Relaxed structures from a DFT study of a neutral P atom on Si's site in H-covered Si(001)-2×1, strained by −3.0% in its plane

They can include metastable forms and reference structures, such as a clean host or a free molecule. Learned potentials proposed many of the starting structures, and made any amorphous part.

A slab (H48PSi223), relaxed in r2SCAN+rVV10 with the first 64 atoms held:
272
Lattice="14.9135 0 0 0 14.9135 0 0 0 32.5" pbc="T T F"
H 1.111 1.864 6
H 2.618 1.864 6
H 4.839 1.864 6
H 6.346 1.864 6
H 8.568 1.864 6
H 10.074 1.864 6
H 12.296 1.864 6
H 13.803 1.864 6
H 1.111 5.593 6
H 2.618 5.593 6
H 4.839 5.593 6
H 6.346 5.593 6
H 8.568 5.593 6
H 10.074 5.593 6
H 12.296 5.593 6
H 13.803 5.593 6
H 1.111 9.321 6
H 2.618 9.321 6
H 4.839 9.321 6
H 6.346 9.321 6
H 8.568 9.321 6
H 10.074 9.321 6
H 12.296 9.321 6
H 13.803 9.321 6
H 1.111 13.049 6
H 2.618 13.049 6
H 4.839 13.049 6
H 6.346 13.049 6
H 8.568 13.049 6
H 10.074 13.049 6
H 12.296 13.049 6
H 13.803 13.049 6
Si 0 1.864 6.993
Si 3.728 1.864 6.993
Si 7.457 1.864 6.993
Si 11.185 1.864 6.993
Si 0 5.593 6.993
Si 3.728 5.593 6.993
Si 7.457 5.593 6.993
Si 11.185 5.593 6.993
Si 0 9.321 6.993
Si 3.728 9.321 6.993
Si 7.457 9.321 6.993
Si 11.185 9.321 6.993
Si 0 13.049 6.993
Si 3.728 13.049 6.993
Si 7.457 13.049 6.993
Si 11.185 13.049 6.993
Si 0 0 8.38
Si 3.728 0 8.38
Si 7.457 0 8.38
Si 11.185 0 8.38
Si 0 3.728 8.38
Si 3.728 3.728 8.38
Si 7.457 3.728 8.38
Si 11.185 3.728 8.38
Si 0 7.457 8.38
Si 3.728 7.457 8.38
Si 7.457 7.457 8.38
Si 11.185 7.457 8.38
Si 0 11.185 8.38
Si 3.728 11.185 8.38
Si 7.457 11.185 8.38
Si 11.185 11.185 8.38
Si 1.864 0 9.764
Si 5.593 0 9.77
Si 9.321 0 9.765
Si 13.049 0 9.77
Si 1.864 3.728 9.765
Si 5.593 3.728 9.77
Si 9.321 3.728 9.765
Si 13.049 3.728 9.77
Si 1.864 7.457 9.765
Si 5.593 7.457 9.77
Si 9.321 7.457 9.765
Si 13.049 7.457 9.77
Si 1.864 11.185 9.765
Si 5.593 11.185 9.77
Si 9.321 11.185 9.765
Si 13.049 11.186 9.77
Si 1.864 1.864 11.151
Si 5.592 1.864 11.162
Si 9.321 1.864 11.152
Si 13.05 1.864 11.161
Si 1.864 5.592 11.151
Si 5.592 5.592 11.162
Si 9.321 5.592 11.151
Si 13.05 5.592 11.162
Si 1.864 9.321 11.151
Si 5.592 9.321 11.162
Si 9.321 9.321 11.151
Si 13.05 9.321 11.162
Si 1.864 13.05 11.151
Si 5.592 13.05 11.162
Si 9.321 13.05 11.151
Si 13.05 13.05 11.162
Si 0.007 1.864 12.544
Si 3.722 1.863 12.545
Si 7.463 1.864 12.545
Si 11.179 1.863 12.545
Si 0.006 5.592 12.546
Si 3.722 5.591 12.546
Si 7.463 5.593 12.545
Si 11.18 5.591 12.545
Si 0.006 9.322 12.546
Si 3.722 9.321 12.546
Si 7.463 9.322 12.545
Si 11.18 9.321 12.545
Si 3.722 13.049 12.545
Si 11.179 13.05 12.545
Si 0.007 13.051 12.545
Si 7.463 13.051 12.545
Si 0.013 0.001 13.935
Si 3.716 -0.001 13.935
Si 7.467 0 13.935
Si 11.175 -0.001 13.935
Si 0.012 3.727 13.934
Si 3.717 3.726 13.935
Si 7.467 3.728 13.934
Si 11.175 3.727 13.934
Si 0.012 7.457 13.933
Si 3.716 7.456 13.934
Si 7.467 7.457 13.933
Si 11.176 7.456 13.933
Si 0.011 11.188 13.934
Si 3.717 11.186 13.934
Si 7.467 11.187 13.934
Si 11.175 11.185 13.934
Si 1.865 0.001 15.348
Si 5.591 0 15.303
Si 9.321 0 15.345
Si 13.051 0 15.302
Si 1.864 3.726 15.345
Si 5.592 3.726 15.302
Si 9.321 3.725 15.343
Si 13.051 3.725 15.302
Si 1.864 7.457 15.345
Si 5.592 7.457 15.301
Si 9.321 7.456 15.342
Si 13.051 7.456 15.302
Si 1.863 11.188 15.345
Si 5.592 11.188 15.302
Si 9.321 11.188 15.343
Si 13.05 11.188 15.303
Si 1.865 1.864 16.748
Si 5.59 1.863 16.686
Si 9.321 1.863 16.745
Si 13.052 1.861 16.686
Si 1.862 5.591 16.741
Si 5.59 5.592 16.681
Si 9.322 5.591 16.738
Si 13.054 5.59 16.682
Si 1.863 9.323 16.741
Si 5.59 9.322 16.681
Si 9.322 9.322 16.738
Si 13.054 9.322 16.681
Si 9.321 13.05 16.745
Si 1.864 13.05 16.747
Si 5.59 13.051 16.686
Si 13.052 13.051 16.687
Si 3.76 1.866 18.11
Si 7.425 1.857 18.103
Si 11.217 1.859 18.103
Si 14.884 1.86 18.108
Si 3.757 5.591 18.1
Si 7.427 5.586 18.096
Si 11.218 5.588 18.096
Si 14.884 5.587 18.105
Si 3.757 9.328 18.1
Si 7.427 9.323 18.095
Si 11.218 9.328 18.095
Si 14.884 9.32 18.105
Si 14.883 13.047 18.109
Si 3.759 13.054 18.109
Si 7.425 13.052 18.103
Si 11.217 13.057 18.103
Si 3.773 0.003 19.502
Si 11.23 0.002 19.503
Si 3.771 3.733 19.498
Si 7.405 3.724 19.488
Si 11.241 3.726 19.487
Si 14.871 3.725 19.497
Si 3.761 7.46 19.482
Si 7.408 7.454 19.477
Si 11.245 7.458 19.474
Si 14.873 7.454 19.491
Si 3.77 11.188 19.496
Si 7.404 11.184 19.488
Si 11.239 11.19 19.487
Si 14.87 11.182 19.498
Si 7.41 14.911 19.501
Si 14.868 14.91 19.5
Si 1.863 0 20.804
Si 9.318 -0.001 20.808
Si 1.865 3.726 20.804
Si 9.323 3.701 20.775
Si 1.864 7.456 20.802
Si 9.328 7.456 20.762
Si 1.864 11.187 20.804
Si 9.321 11.209 20.775
Si 5.586 7.458 20.945
Si 5.593 0.001 20.977
Si 5.594 3.724 20.972
Si 13.052 3.722 20.972
Si 13.051 7.456 20.962
Si 5.593 11.191 20.97
Si 13.05 11.188 20.972
Si 13.049 14.912 20.976
Si 9.349 5.582 22.105
Si 9.345 9.329 22.106
Si 1.862 1.863 22.165
Si 9.321 1.864 22.171
Si 1.864 5.592 22.161
Si 1.862 9.321 22.161
Si 9.32 13.047 22.17
Si 1.862 13.05 22.165
Si 5.585 1.866 22.399
Si 13.054 1.862 22.398
Si 5.56 5.607 22.375
Si 13.067 5.595 22.383
Si 5.557 9.309 22.373
Si 13.064 9.315 22.384
Si 5.584 13.048 22.398
Si 13.053 13.048 22.398
Si 7.56 5.554 23.587
Si 11.095 5.554 23.646
Si 7.554 9.362 23.588
Si 11.093 9.35 23.647
Si 0.094 1.865 23.681
Si 3.631 1.86 23.68
Si 7.543 1.876 23.678
Si 11.097 1.854 23.679
Si 0.097 5.593 23.681
Si 3.626 5.59 23.687
Si 0.096 9.324 23.681
Si 3.625 9.319 23.686
Si 3.631 13.049 23.68
Si 7.542 13.041 23.677
Si 11.095 13.05 23.678
Si 0.094 13.052 23.681
P 8.151 7.457 24.706
Si 10.491 7.451 24.841
Si 0.667 0.002 24.949
Si 8.123 0.001 24.95
Si 0.666 3.728 24.947
Si 3.059 3.721 24.949
Si 10.525 3.718 24.95
Si 0.662 7.458 24.947
Si 0.666 11.189 24.947
Si 3.059 11.188 24.948
Si 10.52 11.187 24.949
Si 3.059 14.911 24.949
Si 8.137 3.749 24.953
Si 3.053 7.454 24.951
Si 8.132 11.168 24.953
Si 10.515 14.909 24.95
H 7.625 7.454 26.02
H 0.086 0.003 26.324
H 7.542 0.003 26.325
H 0.086 3.736 26.323
H 3.642 3.726 26.324
H 7.525 3.811 26.313
H 11.106 3.755 26.324
H 0.08 7.46 26.323
H 3.638 7.453 26.325
H 10.763 7.453 26.307
H 7.522 11.112 26.314
H 11.101 11.149 26.323
H 0.086 11.184 26.323
H 3.642 11.179 26.323
H 3.643 14.91 26.323
H 11.094 14.907 26.326

A slab (H48PSi223), relaxed in r2SCAN+rVV10 with the first 64 atoms held:
272
Lattice="14.9135 0 0 0 14.9135 0 0 0 32.5" pbc="T T F"
H 1.111 1.864 6
H 2.618 1.864 6
H 4.839 1.864 6
H 6.346 1.864 6
H 8.568 1.864 6
H 10.074 1.864 6
H 12.296 1.864 6
H 13.803 1.864 6
H 1.111 5.593 6
H 2.618 5.593 6
H 4.839 5.593 6
H 6.346 5.593 6
H 8.568 5.593 6
H 10.074 5.593 6
H 12.296 5.593 6
H 13.803 5.593 6
H 1.111 9.321 6
H 2.618 9.321 6
H 4.839 9.321 6
H 6.346 9.321 6
H 8.568 9.321 6
H 10.074 9.321 6
H 12.296 9.321 6
H 13.803 9.321 6
H 1.111 13.049 6
H 2.618 13.049 6
H 4.839 13.049 6
H 6.346 13.049 6
H 8.568 13.049 6
H 10.074 13.049 6
H 12.296 13.049 6
H 13.803 13.049 6
Si 0 1.864 6.993
Si 3.728 1.864 6.993
Si 7.457 1.864 6.993
Si 11.185 1.864 6.993
Si 0 5.593 6.993
Si 3.728 5.593 6.993
Si 7.457 5.593 6.993
Si 11.185 5.593 6.993
Si 0 9.321 6.993
Si 3.728 9.321 6.993
Si 7.457 9.321 6.993
Si 11.185 9.321 6.993
Si 0 13.049 6.993
Si 3.728 13.049 6.993
Si 7.457 13.049 6.993
Si 11.185 13.049 6.993
Si 0 0 8.38
Si 3.728 0 8.38
Si 7.457 0 8.38
Si 11.185 0 8.38
Si 0 3.728 8.38
Si 3.728 3.728 8.38
Si 7.457 3.728 8.38
Si 11.185 3.728 8.38
Si 0 7.457 8.38
Si 3.728 7.457 8.38
Si 7.457 7.457 8.38
Si 11.185 7.457 8.38
Si 0 11.185 8.38
Si 3.728 11.185 8.38
Si 7.457 11.185 8.38
Si 11.185 11.185 8.38
Si 1.864 0 9.765
Si 5.593 0 9.77
Si 9.321 0 9.765
Si 13.049 0 9.77
Si 1.864 3.728 9.765
Si 5.593 3.728 9.771
Si 9.321 3.728 9.765
Si 13.049 3.728 9.77
Si 1.864 7.457 9.765
Si 5.593 7.457 9.77
Si 9.321 7.457 9.765
Si 13.049 7.457 9.77
Si 1.864 11.185 9.765
Si 5.593 11.185 9.77
Si 9.321 11.185 9.765
Si 13.049 11.186 9.77
Si 1.864 1.864 11.151
Si 5.592 1.864 11.161
Si 9.322 1.864 11.151
Si 13.05 1.864 11.161
Si 1.864 5.593 11.151
Si 5.592 5.593 11.162
Si 9.322 5.592 11.151
Si 13.05 5.592 11.161
Si 1.863 9.321 11.151
Si 5.592 9.321 11.161
Si 9.321 9.321 11.151
Si 13.05 9.321 11.161
Si 1.863 13.049 11.151
Si 5.592 13.049 11.162
Si 9.322 13.049 11.152
Si 13.05 13.05 11.161
Si 0.006 1.864 12.546
Si 3.722 1.862 12.545
Si 7.463 1.864 12.545
Si 11.18 1.863 12.545
Si 0.006 5.593 12.547
Si 3.722 5.592 12.545
Si 7.463 5.593 12.545
Si 11.18 5.591 12.545
Si 0.006 9.322 12.546
Si 3.721 9.321 12.545
Si 7.463 9.322 12.545
Si 11.18 9.32 12.545
Si 3.721 13.048 12.544
Si 7.464 13.05 12.545
Si 11.181 13.048 12.546
Si 0.006 13.05 12.547
Si 0.01 0.001 13.936
Si 7.469 0 13.934
Si 11.177 -0.001 13.935
Si 0.011 3.728 13.935
Si 3.717 3.727 13.933
Si 7.469 3.728 13.933
Si 11.177 3.727 13.934
Si 0.011 7.458 13.935
Si 3.716 7.457 13.933
Si 7.468 7.458 13.933
Si 11.176 7.456 13.934
Si 0.009 11.186 13.936
Si 3.715 11.185 13.934
Si 7.468 11.186 13.934
Si 11.176 11.184 13.935
Si 3.716 14.912 13.934
Si 1.864 0 15.347
Si 13.05 0 15.307
Si 1.865 3.727 15.345
Si 5.593 3.726 15.299
Si 9.323 3.726 15.342
Si 13.05 3.726 15.305
Si 1.864 7.458 15.346
Si 5.592 7.459 15.299
Si 9.322 7.458 15.342
Si 13.05 7.457 15.304
Si 1.862 11.186 15.345
Si 5.591 11.187 15.3
Si 9.323 11.186 15.343
Si 13.049 11.184 15.307
Si 5.592 14.911 15.3
Si 9.323 14.911 15.344
Si 1.865 1.864 16.745
Si 5.591 1.861 16.68
Si 9.326 1.862 16.74
Si 13.053 1.864 16.69
Si 1.864 5.592 16.741
Si 5.591 5.593 16.677
Si 9.325 5.592 16.737
Si 13.054 5.592 16.684
Si 1.864 9.322 16.744
Si 5.59 9.323 16.68
Si 9.325 9.322 16.74
Si 13.052 9.319 16.69
Si 1.858 13.049 16.744
Si 5.59 13.049 16.684
Si 9.323 13.048 16.745
Si 13.049 13.048 16.688
Si 3.763 1.864 18.105
Si 7.428 1.85 18.093
Si 11.217 1.861 18.107
Si 14.887 1.859 18.11
Si 3.76 5.595 18.099
Si 7.428 5.589 18.091
Si 11.218 5.593 18.1
Si 14.886 5.589 18.106
Si 3.76 9.327 18.102
Si 7.427 9.328 18.093
Si 11.215 9.325 18.107
Si 14.886 9.319 18.11
Si 7.425 13.046 18.1
Si 14.879 13.045 18.11
Si 3.754 13.052 18.1
Si 11.215 13.05 18.109
Si 3.766 -0.001 19.493
Si 11.232 0 19.501
Si 3.772 3.734 19.491
Si 7.412 3.72 19.47
Si 11.244 3.731 19.49
Si 14.879 3.726 19.497
Si 3.77 7.458 19.487
Si 7.411 7.458 19.47
Si 11.242 7.455 19.491
Si 14.878 7.452 19.497
Si 3.765 11.191 19.492
Si 7.408 11.185 19.493
Si 11.231 11.187 19.501
Si 14.864 11.182 19.502
Si 7.409 14.907 19.493
Si 14.864 14.909 19.501
Si 1.873 3.727 20.806
Si 9.318 3.7 20.772
Si 1.873 7.456 20.805
Si 9.316 7.48 20.773
Si 1.86 11.186 20.802
Si 9.316 11.192 20.797
Si 1.861 14.91 20.802
Si 9.318 14.902 20.797
Si 5.604 3.71 20.952
Si 13.059 3.72 20.969
Si 5.601 7.476 20.95
Si 13.058 7.461 20.968
Si 5.586 11.196 20.961
Si 13.046 11.183 20.981
Si 5.588 14.902 20.961
Si 13.047 14.911 20.981
Si 9.371 5.588 22.093
Si 1.859 1.861 22.161
Si 9.322 1.854 22.155
Si 1.909 5.592 22.165
Si 1.859 9.322 22.161
Si 9.319 9.327 22.155
Si 1.859 13.048 22.164
Si 9.316 13.047 22.171
Si 5.594 5.595 22.345
Si 5.571 1.853 22.376
Si 13.053 1.865 22.401
Si 13.083 5.59 22.375
Si 5.568 9.332 22.375
Si 13.051 9.314 22.401
Si 5.585 13.049 22.396
Si 13.047 13.047 22.403
P 7.597 5.592 23.531
Si 7.527 1.865 23.642
Si 11.112 5.586 23.649
Si 7.523 9.321 23.641
Si 0.095 1.866 23.684
Si 3.63 1.854 23.672
Si 11.088 1.854 23.675
Si 0.125 5.594 23.675
Si 3.678 5.59 23.708
Si 0.094 9.321 23.683
Si 3.629 9.326 23.673
Si 11.085 9.32 23.675
Si 3.631 13.046 23.675
Si 7.54 13.05 23.681
Si 11.089 13.043 23.684
Si 0.091 13.05 23.681
Si 8.113 3.78 24.829
Si 8.108 7.404 24.827
Si 0.667 0 24.948
Si 8.12 0.016 24.95
Si 0.685 3.73 24.945
Si 3.08 3.714 24.949
Si 10.499 3.738 24.91
Si 10.494 7.435 24.907
Si 0.684 7.458 24.945
Si 3.078 7.465 24.949
Si 0.667 11.187 24.947
Si 3.059 11.186 24.945
Si 8.116 11.168 24.95
Si 10.508 11.178 24.95
Si 3.06 14.907 24.945
Si 10.511 14.91 24.95
H 7.436 4.016 26.136
H 7.433 7.17 26.135
H 0.088 0.004 26.323
H 3.647 -0.001 26.317
H 7.531 0.031 26.321
H 11.087 0.008 26.327
H 0.11 3.745 26.322
H 3.66 3.701 26.324
H 10.995 3.777 26.317
H 0.108 7.446 26.322
H 10.984 7.397 26.316
H 3.659 7.474 26.324
H 0.087 11.184 26.323
H 3.646 11.179 26.318
H 7.528 11.157 26.321
H 11.084 11.164 26.327

A slab (H48PSi223), relaxed in r2SCAN+rVV10 with the first 64 atoms held:
272
Lattice="14.9135 0 0 0 14.9135 0 0 0 32.5" pbc="T T F"
H 1.111 1.864 6
H 2.618 1.864 6
H 4.839 1.864 6
H 6.346 1.864 6
H 8.568 1.864 6
H 10.074 1.864 6
H 12.296 1.864 6
H 13.803 1.864 6
H 1.111 5.593 6
H 2.618 5.593 6
H 4.839 5.593 6
H 6.346 5.593 6
H 8.568 5.593 6
H 10.074 5.593 6
H 12.296 5.593 6
H 13.803 5.593 6
H 1.111 9.321 6
H 2.618 9.321 6
H 4.839 9.321 6
H 6.346 9.321 6
H 8.568 9.321 6
H 10.074 9.321 6
H 12.296 9.321 6
H 13.803 9.321 6
H 1.111 13.049 6
H 2.618 13.049 6
H 4.839 13.049 6
H 6.346 13.049 6
H 8.568 13.049 6
H 10.074 13.049 6
H 12.296 13.049 6
H 13.803 13.049 6
Si 0 1.864 6.993
Si 3.728 1.864 6.993
Si 7.457 1.864 6.993
Si 11.185 1.864 6.993
Si 0 5.593 6.993
Si 3.728 5.593 6.993
Si 7.457 5.593 6.993
Si 11.185 5.593 6.993
Si 0 9.321 6.993
Si 3.728 9.321 6.993
Si 7.457 9.321 6.993
Si 11.185 9.321 6.993
Si 0 13.049 6.993
Si 3.728 13.049 6.993
Si 7.457 13.049 6.993
Si 11.185 13.049 6.993
Si 0 0 8.38
Si 3.728 0 8.38
Si 7.457 0 8.38
Si 11.185 0 8.38
Si 0 3.728 8.38
Si 3.728 3.728 8.38
Si 7.457 3.728 8.38
Si 11.185 3.728 8.38
Si 0 7.457 8.38
Si 3.728 7.457 8.38
Si 7.457 7.457 8.38
Si 11.185 7.457 8.38
Si 0 11.185 8.38
Si 3.728 11.185 8.38
Si 7.457 11.185 8.38
Si 11.185 11.185 8.38
Si 1.864 0 9.765
Si 5.593 0 9.771
Si 9.321 0 9.765
Si 13.049 -0.001 9.77
Si 1.864 3.728 9.765
Si 5.593 3.728 9.77
Si 9.321 3.728 9.765
Si 13.049 3.728 9.77
Si 1.864 7.457 9.765
Si 5.593 7.457 9.77
Si 9.321 7.457 9.765
Si 13.049 7.457 9.77
Si 1.864 11.185 9.765
Si 5.593 11.186 9.771
Si 9.321 11.186 9.765
Si 13.049 11.186 9.77
Si 1.864 1.864 11.151
Si 5.593 1.864 11.162
Si 9.321 1.864 11.151
Si 13.05 1.863 11.161
Si 1.864 5.593 11.15
Si 5.593 5.593 11.162
Si 9.322 5.592 11.15
Si 13.049 5.593 11.161
Si 1.864 9.321 11.151
Si 5.593 9.321 11.162
Si 9.321 9.321 11.151
Si 13.049 9.322 11.161
Si 1.864 13.049 11.151
Si 5.593 13.049 11.163
Si 9.321 13.05 11.151
Si 13.049 13.049 11.164
Si 0.006 1.864 12.545
Si 3.722 1.863 12.545
Si 7.464 1.864 12.545
Si 11.18 1.862 12.544
Si 0.006 5.594 12.545
Si 3.722 5.592 12.545
Si 7.464 5.593 12.545
Si 11.179 5.592 12.545
Si 0.005 9.323 12.544
Si 3.722 9.321 12.545
Si 7.463 9.322 12.545
Si 11.179 9.321 12.545
Si 3.722 13.048 12.547
Si 11.177 13.048 12.547
Si 0.008 13.051 12.547
Si 7.464 13.05 12.547
Si 0.013 0.001 13.937
Si 3.716 0 13.936
Si 7.47 0.001 13.936
Si 11.174 -0.001 13.935
Si 0.01 3.728 13.933
Si 3.716 3.728 13.933
Si 7.47 3.729 13.933
Si 11.176 3.726 13.933
Si 0.01 7.459 13.932
Si 3.716 7.457 13.933
Si 7.469 7.457 13.933
Si 11.175 7.457 13.933
Si 0.011 11.186 13.935
Si 3.716 11.184 13.936
Si 7.469 11.186 13.936
Si 11.172 11.184 13.937
Si 5.593 -0.001 15.301
Si 9.322 0 15.348
Si 1.863 3.727 15.343
Si 5.593 3.727 15.298
Si 9.324 3.725 15.343
Si 13.05 3.727 15.302
Si 1.862 7.46 15.343
Si 5.593 7.458 15.298
Si 9.323 7.458 15.343
Si 13.049 7.458 15.302
Si 1.864 11.185 15.348
Si 5.593 11.186 15.301
Si 13.049 11.188 15.302
Si 13.05 14.911 15.302
Si 1.866 0.002 15.35
Si 9.32 11.183 15.35
Si 1.866 1.87 16.749
Si 5.593 1.865 16.682
Si 9.323 1.866 16.748
Si 13.05 1.861 16.681
Si 1.856 5.594 16.736
Si 5.593 5.593 16.677
Si 9.329 5.591 16.736
Si 13.05 5.592 16.681
Si 1.863 9.319 16.747
Si 5.592 9.321 16.682
Si 9.32 9.315 16.749
Si 13.049 9.324 16.681
Si 1.859 13.049 16.745
Si 5.593 13.049 16.684
Si 9.327 13.049 16.746
Si 13.049 13.049 16.687
Si 3.767 1.867 18.108
Si 7.422 1.858 18.105
Si 11.221 1.861 18.104
Si 14.88 1.858 18.105
Si 3.755 5.597 18.088
Si 7.431 5.589 18.089
Si 11.219 5.594 18.104
Si 14.88 5.591 18.103
Si 3.764 9.328 18.105
Si 7.418 9.318 18.108
Si 11.219 9.327 18.104
Si 14.878 9.324 18.104
Si 7.429 13.046 18.099
Si 14.879 13.047 18.11
Si 3.756 13.052 18.099
Si 11.22 13.052 18.11
Si 3.77 0 19.492
Si 11.238 0.002 19.502
Si 3.766 3.745 19.489
Si 7.423 3.735 19.485
Si 11.242 3.727 19.489
Si 14.859 3.724 19.489
Si 7.419 7.44 19.489
Si 3.762 7.451 19.485
Si 11.24 7.461 19.489
Si 14.857 7.458 19.489
Si 3.768 11.191 19.492
Si 7.415 11.185 19.492
Si 11.236 11.187 19.501
Si 14.861 11.182 19.501
Si 7.418 14.907 19.492
Si 14.863 14.912 19.5
Si 1.857 3.715 20.785
Si 9.33 3.712 20.784
Si 1.855 7.472 20.784
Si 9.329 7.47 20.785
Si 1.861 11.19 20.797
Si 9.323 11.189 20.796
Si 1.862 14.909 20.796
Si 9.325 14.908 20.797
Si 5.594 0.001 20.953
Si 13.051 0.005 20.986
Si 5.597 3.724 20.954
Si 13.051 3.728 20.978
Si 5.588 7.461 20.953
Si 13.049 7.457 20.978
Si 5.592 11.184 20.953
Si 13.049 11.18 20.986
Si 1.863 5.594 22.113
Si 9.322 5.59 22.112
Si 1.864 1.859 22.156
Si 9.325 1.858 22.157
Si 1.861 9.327 22.157
Si 9.321 9.326 22.155
Si 9.324 13.048 22.163
Si 1.861 13.05 22.163
P 5.593 5.593 22.35
Si 5.596 1.862 22.388
Si 13.051 1.872 22.41
Si 13.05 5.593 22.399
Si 5.589 9.323 22.388
Si 13.048 9.312 22.41
Si 5.593 13.049 22.39
Si 13.049 13.049 22.401
Si 3.647 5.594 23.608
Si 7.538 5.591 23.607
Si 3.644 1.843 23.656
Si 7.546 1.846 23.66
Si 0.106 1.872 23.683
Si 11.084 1.866 23.684
Si 0.119 5.595 23.663
Si 11.066 5.59 23.663
Si 0.101 9.319 23.684
Si 3.639 9.339 23.66
Si 7.542 9.342 23.656
Si 11.08 9.313 23.683
Si 3.637 13.048 23.67
Si 11.092 13.046 23.68
Si 0.093 13.053 23.68
Si 7.548 13.051 23.67
Si 0.675 0.003 24.945
Si 0.729 3.741 24.926
Si 3.128 3.727 24.901
Si 8.064 3.728 24.905
Si 10.463 3.735 24.927
Si 0.723 7.449 24.927
Si 10.456 7.444 24.925
Si 3.121 7.457 24.905
Si 8.058 7.458 24.9
Si 0.672 11.188 24.946
Si 3.064 11.19 24.943
Si 8.118 11.19 24.942
Si 10.51 11.182 24.945
Si 3.067 14.908 24.942
Si 8.122 14.909 24.944
Si 10.513 14.91 24.946
H 0.1 0.01 26.322
H 3.66 0.004 26.312
H 7.529 0.006 26.313
H 11.09 0 26.322
H 0.19 3.764 26.317
H 3.732 3.773 26.264
H 7.457 3.777 26.267
H 11.006 3.757 26.317
H 0.18 7.427 26.317
H 3.728 7.407 26.267
H 7.453 7.411 26.263
H 10.995 7.422 26.317
H 0.096 11.185 26.322
H 3.657 11.179 26.313
H 7.525 11.18 26.312
H 11.086 11.174 26.322
